Relaxed surfaces of GeTe2 (I-42d)

Miller indices refer to the conventional cell with roughly a = 6.1 Å, c = 10.9 Å. A slab's termination, or an adsorbate's site, needn't be the most stable one. Unless it was free, the lattice is the bulk crystal's, which may come from another functional.

A (100) slab (10 Ge and 20 Te atoms), relaxed in r2SCAN+rVV10:
30
Lattice="6.1469 0 0 0 10.747 0 0 0 29.7633" pbc="T T F"
Te 2.037 10.079 7.188
Te 4.091 1.157 7.438
Ge 2.463 3.109 8.757
Ge 0.08 0.064 8.925
Te 4.634 9.045 9.981
Te 1.632 6.643 10.241
Te 4.537 3.826 10.321
Te 1.335 1.544 10.59
Ge 0.009 7.954 11.782
Ge 3.131 5.299 11.868
Te 4.628 1.268 13.264
Te 1.589 9.346 13.29
Te 1.47 4.015 13.417
Te 4.672 6.65 13.448
Ge 3.073 2.583 14.882
Ge 0 10.657 14.882
Te 4.677 4.015 16.346
Te 1.475 6.65 16.315
Te 1.519 1.268 16.499
Te 4.558 9.346 16.474
Ge 3.016 5.299 17.896
Ge 6.138 7.954 17.981
Te 4.812 1.544 19.174
Te 1.61 3.826 19.442
Te 4.514 6.643 19.522
Te 1.512 9.045 19.782
Ge 6.067 0.064 20.838
Ge 3.684 3.109 21.007
Te 2.056 1.157 22.325
Te 4.11 10.079 22.576
